Relaxed structures: Mg3HgTe4

Hydrostatic pressure was applied to Mg3HgTe4. The atoms and the lattice relaxed at each pressure.

Mg3HgTe4 (P-43m), relaxed in rev-vdW-DF2 (VASP):
{"group": "P-43m", "cell": {"a": 6.499}, "sites": [["Hg", "1a", 0, 0, 0], ["Mg", "3c", 0, 0.5, 0.5], ["Te", "4e", 0.2546, 0.2546, 0.2546]]}

Mg3HgTe4 (P-43m), relaxed in PBEsol+D3 (SIESTA):
{"group": "P-43m", "cell": {"a": 6.436}, "sites": [["Hg", "1a", 0, 0, 0], ["Mg", "3c", 0, 0.5, 0.5], ["Te", "4e", 0.2533, 0.2533, 0.2533]]}

Mg3HgTe4 (P-43m), at 2 GPa, relaxed in HSE06 (our DFT code):
{"group": "P-43m", "cell": {"a": 6.385}, "sites": [["Hg", "1a", 0, 0, 0], ["Mg", "3c", 0, 0.5, 0.5], ["Te", "4e", 0.2538, 0.2538, 0.2538]]}

Mg3HgTe4 (P-43m), at 2 GPa, relaxed in PBEsol+D3 (SIESTA):
{"group": "P-43m", "cell": {"a": 6.343}, "sites": [["Hg", "1a", 0, 0, 0], ["Mg", "3c", 0, 0.5, 0.5], ["Te", "4e", 0.254, 0.254, 0.254]]}

Mg3HgTe4 (P-43m), at 4 GPa, relaxed in HSE06 (our DFT code):
{"group": "P-43m", "cell": {"a": 6.301}, "sites": [["Hg", "1a", 0, 0, 0], ["Mg", "3c", 0, 0.5, 0.5], ["Te", "4e", 0.2542, 0.2542, 0.2542]]}

Mg3HgTe4 (P-43m), at 4 GPa, relaxed in PBEsol+D3 (SIESTA):
{"group": "P-43m", "cell": {"a": 6.263}, "sites": [["Hg", "1a", 0, 0, 0], ["Mg", "3c", 0, 0.5, 0.5], ["Te", "4e", 0.2545, 0.2545, 0.2545]]}

Mg3HgTe4 (P-43m), at 6 GPa, relaxed in HSE06 (our DFT code):
{"group": "P-43m", "cell": {"a": 6.228}, "sites": [["Hg", "1a", 0, 0, 0], ["Mg", "3c", 0, 0.5, 0.5], ["Te", "4e", 0.2546, 0.2546, 0.2546]]}

Mg3HgTe4 (P-43m), at 6 GPa, relaxed in PBEsol+D3 (SIESTA):
{"group": "P-43m", "cell": {"a": 6.197}, "sites": [["Hg", "1a", 0, 0, 0], ["Mg", "3c", 0, 0.5, 0.5], ["Te", "4e", 0.2551, 0.2551, 0.2551]]}

Mg3HgTe4 (P-43m), at 8 GPa, relaxed in HSE06 (our DFT code):
{"group": "P-43m", "cell": {"a": 6.165}, "sites": [["Hg", "1a", 0, 0, 0], ["Mg", "3c", 0, 0.5, 0.5], ["Te", "4e", 0.255, 0.255, 0.255]]}

Mg3HgTe4 (P-43m), at 8 GPa, relaxed in PBEsol (our DFT code):
{"group": "P-43m", "cell": {"a": 6.133}, "sites": [["Hg", "1a", 0, 0, 0], ["Mg", "3c", 0, 0.5, 0.5], ["Te", "4e", 0.2548, 0.2548, 0.2548]]}

Mg3HgTe4 (P-43m), at 8 GPa, relaxed in r2SCAN (our DFT code):
{"group": "P-43m", "cell": {"a": 6.17}, "sites": [["Hg", "1a", 0, 0, 0], ["Mg", "3c", 0, 0.5, 0.5], ["Te", "4e", 0.2554, 0.2554, 0.2554]]}

Mg3HgTe4 (P-43m), at 8 GPa, relaxed in rev-vdW-DF2 (VASP):
{"group": "P-43m", "cell": {"a": 6.167}, "sites": [["Hg", "1a", 0, 0, 0], ["Mg", "3c", 0, 0.5, 0.5], ["Te", "4e", 0.2561, 0.2561, 0.2561]]}

Mg3HgTe4 (P-43m), at 8 GPa, relaxed in PBEsol+D3 (SIESTA):
{"group": "P-43m", "cell": {"a": 6.136}, "sites": [["Hg", "1a", 0, 0, 0], ["Mg", "3c", 0, 0.5, 0.5], ["Te", "4e", 0.2555, 0.2555, 0.2555]]}
